Relaxed structures: P-3m1 ZrS2(0001) on I4/mmm CaO2(001)

7 cells of ZrS2(0001) on 8 of CaO2(001), with [1-100] along [100]; the film is strained by +2.8% and +1.7% in the plane and −1.2% along its normal. The learned potential PET-MAD placed the film on the substrate, for up to three pairs of terminations. DFT then relaxed up to 6 Å on each side of the interface, with the rest of the substrate held and the rest of the film rigid, and the same atoms of each slab alone.

The interface (48 Ca, 96 O, 56 S and 28 Zr atoms), relaxed in r2SCAN+rVV10:
228
Lattice="-6.5462 0 0 -3.2731 -13.0925 0 0 0 56" pbc="T T F"
O -6.549 -9.828 7.578
O -3.276 -9.828 7.578
O -6.549 -6.555 7.578
O -3.276 -6.555 7.578
O -6.549 -3.282 7.578
O -3.276 -3.282 7.578
O -3.276 -0.009 7.578
O -0.003 -0.009 7.578
Ca -8.185 -11.463 8.4
Ca -4.912 -11.463 8.4
Ca -8.185 -8.19 8.4
Ca -4.912 -8.19 8.4
Ca -4.912 -4.917 8.4
Ca -1.639 -4.917 8.4
Ca -4.912 -1.644 8.4
Ca -1.639 -1.644 8.4
O -6.546 -9.825 9.087
O -3.273 -9.825 9.087
O -6.547 -6.552 9.087
O -3.273 -6.552 9.087
O -6.546 -3.279 9.087
O -3.273 -3.279 9.087
O -6.546 -0.006 9.087
O -3.273 -0.006 9.087
O -8.197 -11.451 10.94
O -4.924 -11.451 10.94
O -8.197 -8.178 10.94
O -4.924 -8.178 10.94
O -4.924 -4.905 10.94
O -1.651 -4.905 10.94
O -4.924 -1.632 10.94
O -1.651 -1.632 10.94
Ca -6.556 -9.819 11.702
Ca -3.283 -9.819 11.702
Ca -6.556 -6.545 11.702
Ca -3.283 -6.545 11.702
Ca -6.556 -3.272 11.702
Ca -3.283 -3.272 11.702
Ca -3.283 0.001 11.702
Ca -0.01 0.001 11.702
O -8.183 -11.456 12.438
O -4.91 -11.456 12.438
O -8.183 -8.183 12.438
O -4.91 -8.183 12.438
O -4.91 -4.91 12.438
O -1.637 -4.91 12.438
O -4.91 -1.637 12.438
O -1.637 -1.637 12.438
O -6.546 -9.819 14.251
O -3.273 -9.819 14.251
O -6.546 -6.546 14.251
O -3.273 -6.546 14.251
O -6.546 -3.273 14.251
O -3.273 -3.273 14.251
O -3.273 0 14.251
O 0 0 14.251
Ca -8.183 -11.456 15.003
Ca -4.91 -11.456 15.003
Ca -8.183 -8.183 15.003
Ca -4.91 -8.183 15.003
Ca -4.91 -4.91 15.003
Ca -1.637 -4.91 15.003
Ca -4.91 -1.637 15.003
Ca -1.637 -1.637 15.003
O -6.546 -9.819 15.754
O -3.273 -9.819 15.754
O -6.546 -6.546 15.754
O -3.273 -6.546 15.754
O -6.546 -3.273 15.754
O -3.273 -3.273 15.754
O -3.273 0 15.754
O 0 0 15.754
O -8.183 -11.456 17.568
O -4.91 -11.456 17.568
O -8.183 -8.183 17.568
O -4.91 -8.183 17.568
O -4.91 -4.91 17.568
O -1.637 -4.91 17.568
O -4.91 -1.637 17.568
O -1.637 -1.637 17.568
Ca -6.546 -9.819 18.32
Ca -3.273 -9.819 18.32
Ca -6.546 -6.546 18.32
Ca -3.273 -6.546 18.32
Ca -6.546 -3.273 18.32
Ca -3.273 -3.273 18.32
Ca -3.273 0 18.32
Ca 0 0 18.32
O -8.183 -11.456 19.071
O -4.91 -11.456 19.071
O -8.183 -8.183 19.071
O -4.91 -8.183 19.071
O -4.91 -4.91 19.071
O -1.637 -4.91 19.071
O -4.91 -1.637 19.071
O -1.637 -1.637 19.071
O -6.546 -9.819 20.885
O -3.273 -9.819 20.885
O -6.546 -6.546 20.885
O -3.273 -6.546 20.885
O -6.546 -3.273 20.885
O -3.273 -3.273 20.885
O -3.273 0 20.885
O 0 0 20.885
Ca -8.18 -11.479 21.647
Ca -4.914 -11.479 21.649
Ca -8.181 -8.206 21.646
Ca -1.636 -4.933 21.645
Ca -4.911 -1.66 21.646
Ca -1.637 -1.659 21.649
Ca -4.916 -8.206 21.65
Ca -4.916 -4.933 21.651
O -6.55 -9.867 22.376
O -3.274 -9.865 22.375
O -6.553 -6.59 22.376
O -3.277 -6.595 22.375
O -6.551 -3.314 22.376
O -3.277 -3.325 22.375
O -3.275 -0.051 22.376
O -6.547 -0.042 22.376
O -8.178 -11.461 24.204
O -4.931 -11.463 24.199
O -8.168 -8.189 24.205
O -4.93 -8.187 24.198
O -4.924 -4.912 24.199
O -1.626 -4.917 24.205
O -4.917 -1.64 24.202
O -1.645 -1.644 24.202
Ca -3.277 -9.826 24.879
Ca -3.276 -6.555 24.878
Ca -6.548 -3.279 24.934
Ca -3.276 -3.284 24.898
Ca -3.276 -0.011 24.936
Ca -0.003 -0.005 24.896
Ca -6.549 -9.828 24.954
Ca -6.548 -6.554 24.955
O -8.192 -11.473 25.708
O -4.896 -11.467 25.702
O -8.202 -8.197 25.709
O -4.898 -8.198 25.701
O -4.902 -4.928 25.702
O -1.651 -4.92 25.708
O -4.907 -1.656 25.706
O -1.633 -1.646 25.705
S -3.298 -11.933 28.314
S -6.566 -10.056 28.299
S -3.299 -8.188 28.318
S -6.566 -6.32 28.299
S -3.298 -4.443 28.314
S -6.568 -2.583 28.305
S -3.295 -0.701 28.305
Zr -7.664 -11.932 29.708
Zr -4.387 -10.057 29.718
Zr -7.665 -8.188 29.705
Zr -4.387 -6.319 29.718
Zr -1.118 -4.443 29.708
Zr -4.388 -2.581 29.712
Zr -1.115 -0.702 29.712
S -5.489 -11.926 31.114
S -8.754 -10.06 31.11
S -5.492 -8.188 31.115
S -2.208 -6.316 31.11
S -5.49 -4.449 31.114
S -2.212 -2.573 31.112
S -5.485 -0.71 31.112
S -3.313 -11.928 34.104
S -6.587 -10.058 34.104
S -3.313 -8.187 34.104
S -6.587 -6.317 34.104
S -3.313 -4.447 34.104
S -6.587 -2.576 34.104
S -3.313 -0.706 34.104
Zr -7.682 -11.927 35.509
Zr -4.409 -10.057 35.509
Zr -7.682 -8.186 35.509
Zr -4.409 -6.316 35.509
Zr -1.136 -4.446 35.509
Zr -4.409 -2.575 35.509
Zr -1.136 -0.705 35.509
S -5.506 -11.927 36.913
S -8.78 -10.057 36.913
S -5.506 -8.187 36.913
S -2.233 -6.316 36.913
S -5.506 -4.446 36.913
S -2.233 -2.576 36.913
S -5.506 -0.705 36.913
S -3.313 -11.928 39.891
S -6.587 -10.058 39.891
S -3.313 -8.187 39.891
S -6.587 -6.317 39.891
S -3.313 -4.447 39.891
S -6.587 -2.576 39.891
S -3.313 -0.706 39.891
Zr -7.682 -11.927 41.296
Zr -4.409 -10.057 41.296
Zr -7.682 -8.186 41.296
Zr -4.409 -6.316 41.296
Zr -1.136 -4.446 41.296
Zr -4.409 -2.575 41.296
Zr -1.136 -0.705 41.296
S -5.506 -11.927 42.7
S -8.78 -10.057 42.7
S -5.506 -8.187 42.7
S -2.233 -6.316 42.7
S -5.506 -4.446 42.7
S -2.233 -2.576 42.7
S -5.506 -0.705 42.7
S -3.329 -11.921 45.635
S -6.602 -10.051 45.635
S -3.329 -8.18 45.635
S -6.602 -6.31 45.635
S -3.329 -4.44 45.635
S -6.602 -2.569 45.635
S -3.329 -0.699 45.635
Zr -7.7 -11.927 47.036
Zr -4.427 -10.057 47.036
Zr -7.7 -8.187 47.036
Zr -4.427 -6.316 47.036
Zr -1.153 -4.446 47.036
Zr -4.427 -2.575 47.036
Zr -1.153 -0.705 47.036
S -5.519 -11.92 48.437
S -8.792 -10.05 48.437
S -5.519 -8.179 48.437
S -2.245 -6.309 48.437
S -5.519 -4.439 48.437
S -2.245 -2.568 48.437
S -5.519 -0.698 48.437

The strained slab of P-3m1 ZrS2(0001) alone (56 S and 28 Zr atoms), relaxed in r2SCAN+rVV10:
84
Lattice="-6.5462 0 0 -3.2731 -13.0925 0 0 0 33.6" pbc="T T F"
S -3.303 -11.929 6.769
S -6.576 -10.059 6.768
S -3.304 -8.188 6.769
S -6.576 -6.317 6.769
S -3.302 -4.448 6.768
S -6.576 -2.577 6.769
S -3.302 -0.707 6.768
Zr -7.669 -11.934 8.169
Zr -4.395 -10.064 8.172
Zr -7.668 -8.194 8.167
Zr -4.394 -6.323 8.172
Zr -1.12 -4.453 8.171
Zr -4.393 -2.583 8.166
Zr -1.121 -0.712 8.173
S -5.494 -11.929 9.571
S -8.766 -10.058 9.57
S -5.494 -8.188 9.571
S -2.22 -6.319 9.571
S -5.493 -4.446 9.57
S -2.221 -2.578 9.57
S -5.492 -0.707 9.57
S -3.315 -11.93 12.499
S -6.588 -10.059 12.499
S -3.315 -8.189 12.499
S -6.588 -6.319 12.499
S -3.315 -4.448 12.499
S -6.588 -2.578 12.499
S -3.315 -0.708 12.499
Zr -7.684 -11.929 13.904
Zr -4.411 -10.058 13.904
Zr -7.684 -8.188 13.904
Zr -4.411 -6.318 13.904
Zr -1.138 -4.447 13.904
Zr -4.411 -2.577 13.904
Zr -1.138 -0.707 13.904
S -5.508 -11.929 15.309
S -8.781 -10.059 15.309
S -5.508 -8.188 15.309
S -2.235 -6.318 15.309
S -5.508 -4.448 15.309
S -2.235 -2.577 15.309
S -5.508 -0.707 15.309
S -3.315 -11.93 18.287
S -6.588 -10.059 18.287
S -3.315 -8.189 18.287
S -6.588 -6.319 18.287
S -3.315 -4.448 18.287
S -6.588 -2.578 18.287
S -3.315 -0.708 18.287
Zr -7.684 -11.929 19.691
Zr -4.411 -10.058 19.691
Zr -7.684 -8.188 19.691
Zr -4.411 -6.318 19.691
Zr -1.138 -4.447 19.691
Zr -4.411 -2.577 19.691
Zr -1.138 -0.707 19.691
S -5.508 -11.929 21.096
S -8.781 -10.059 21.096
S -5.508 -8.188 21.096
S -2.235 -6.318 21.096
S -5.508 -4.448 21.096
S -2.235 -2.577 21.096
S -5.508 -0.707 21.096
S -3.331 -11.923 24.03
S -6.604 -10.052 24.03
S -3.331 -8.182 24.03
S -6.604 -6.312 24.03
S -3.331 -4.441 24.03
S -6.604 -2.571 24.03
S -3.331 -0.701 24.03
Zr -7.702 -11.929 25.432
Zr -4.428 -10.059 25.432
Zr -7.702 -8.188 25.432
Zr -4.428 -6.318 25.432
Zr -1.155 -4.448 25.432
Zr -4.428 -2.577 25.432
Zr -1.155 -0.707 25.432
S -5.52 -11.922 26.832
S -8.794 -10.052 26.832
S -5.52 -8.181 26.832
S -2.247 -6.311 26.832
S -5.52 -4.44 26.832
S -2.247 -2.57 26.832
S -5.52 -0.7 26.832
